Relaxed crystal structures

K3Nb3O6(BO3)2 (P-62m), relaxed in r2SCAN:
{"group": "P-62m", "cell": {"a": 8.826, "c": 3.899}, "sites": [["K", "3g", 0.5951, 0, 0.5], ["Nb", "3f", 0.2461, 0, 0], ["B", "2c", "1/3", "2/3", 0], ["O", "3f", 0.8214, 0, 0], ["O", "3g", 0.264, 0, 0.5], ["O", "6j", 0.503, 0.1891, 0]]}

KNbSiO5 (P-3m1), relaxed in r2SCAN:
{"group": "P-3m1", "cell": {"a": 5.545, "c": 8.689}, "sites": [["K", "2d", "1/3", "2/3", 0.1864], ["Nb", "2d", "1/3", "2/3", 0.6233], ["Si", "2c", 0, 0, 0.1873], ["O", "1a", 0, 0, 0], ["O", "3f", 0.5, 0, 0.5], ["O", "6i", 0.162, 0.838, 0.7612]]}

KAlWO5 (P-3m1), relaxed in r2SCAN:
{"group": "P-3m1", "cell": {"a": 5.538, "c": 8.91}, "sites": [["K", "2d", "1/3", "2/3", 0.2021], ["Al", "2c", 0, 0, 0.1907], ["W", "2d", "1/3", "2/3", 0.6243], ["O", "1a", 0, 0, 0], ["O", "3f", 0.5, 0, 0.5], ["O", "6i", 0.1718, 0.8282, 0.7435]]}

KFe3O5 (R32), relaxed in r2SCAN:
{"group": "R32", "cell": {"a": 5.124, "c": 27.422}, "sites": [["K", "6c", 0, 0, 0.3285], ["Fe", "6c", 0, 0, 0.0679], ["Fe", "6c", 0, 0, 0.4506], ["Fe", "6c", 0, 0, 0.7985], ["O", "3a", 0, 0, 0], ["O", "18f", 0.3567, 0.0081, 0.0836], ["O", "9e", 0.6842, 0, 0.5]]}

KFe2AsO5 (R3), relaxed in r2SCAN:
{"group": "R3", "cell": {"a": 5.158, "c": 33.35}, "sites": [["K", "3a", 0, 0, 0.319], ["K", "3a", 0, 0, 0.6658], ["Fe", "3a", 0, 0, 0.0505], ["Fe", "3a", 0, 0, 0.9391], ["Fe", "3a", 0, 0, 0.4285], ["Fe", "3a", 0, 0, 0.7641], ["As", "3a", 0, 0, 0.1525], ["As", "3a", 0, 0, 0.5654], ["O", "3a", 0, 0, -0.0051], ["O", "9b", 0.3558, 0.0004, 0.0626], ["O", "9b", 0.6875, 0.0005, 0.1279], ["O", "9b", 0.3697, 0.3259, 0.9267]]}

KTlAl2O4 (R-3), relaxed in r2SCAN:
{"group": "R-3", "cell": {"a": 5.387, "c": 27.832}, "sites": [["K", "6c", 0, 0, 0.6821], ["Tl", "6c", 0, 0, 0.8082], ["Al", "6c", 0, 0, 0.0628], ["Al", "6c", 0, 0, 0.4371], ["O", "3a", 0, 0, 0], ["O", "3b", 0, 0, 0.5], ["O", "18f", 0.2815, 0.3386, 0.0808]]}

KTlAl2O4 (R-3m), relaxed in r2SCAN:
{"group": "R-3m", "cell": {"a": 5.619, "c": 28.662}, "sites": [["K", "6c", 0, 0, 0.7161], ["Tl", "6c", 0, 0, 0.8412], ["Al", "6c", 0, 0, 0.0596], ["Al", "6c", 0, 0, 0.4386], ["O", "3a", 0, 0, 0], ["O", "3b", 0, 0, 0.5], ["O", "18h", 0.1642, 0.3284, 0.0844]]}

KTlFe2O4 (R-3), relaxed in r2SCAN:
{"group": "R-3", "cell": {"a": 5.517, "c": 28.802}, "sites": [["K", "6c", 0, 0, 0.6814], ["Tl", "6c", 0, 0, 0.806], ["Fe", "6c", 0, 0, 0.0638], ["Fe", "6c", 0, 0, 0.4365], ["O", "3a", 0, 0, 0], ["O", "3b", 0, 0, 0.5], ["O", "18f", 0.3116, 0.341, 0.0798]]}

KTlGa2O4 (R-3), relaxed in r2SCAN:
{"group": "R-3", "cell": {"a": 5.458, "c": 28.76}, "sites": [["K", "6c", 0, 0, 0.681], ["Tl", "6c", 0, 0, 0.8071], ["Ga", "6c", 0, 0, 0.0636], ["Ga", "6c", 0, 0, 0.4368], ["O", "3a", 0, 0, 0], ["O", "3b", 0, 0, 0.5], ["O", "18f", 0.3121, 0.3411, 0.08]]}
